Relaxed crystal structures

Ba2AgO2Cl (R-3m), relaxed in r2SCAN:
{"group": "R-3m", "cell": {"a": 4.25, "c": 29.934}, "sites": [["Ag", "3a", 0, 0, 0], ["Ba", "6c", 0, 0, 0.2419], ["O", "6c", 0, 0, 0.0677], ["Cl", "3b", 0, 0, 0.5]]}

Ba2AgO2Br (R-3m), relaxed in r2SCAN+rVV10:
{"group": "R-3m", "cell": {"a": 4.253, "c": 30.568}, "sites": [["Ag", "3a", 0, 0, 0], ["Ba", "6c", 0, 0, 0.2447], ["O", "6c", 0, 0, 0.066], ["Br", "3b", 0, 0, 0.5]]}

Sr2AgO2Cl (R-3m), relaxed in r2SCAN+rVV10:
{"group": "R-3m", "cell": {"a": 3.961, "c": 28.896}, "sites": [["Ag", "3a", 0, 0, 0], ["Sr", "6c", 0, 0, 0.2398], ["O", "6c", 0, 0, 0.0702], ["Cl", "3b", 0, 0, 0.5]]}
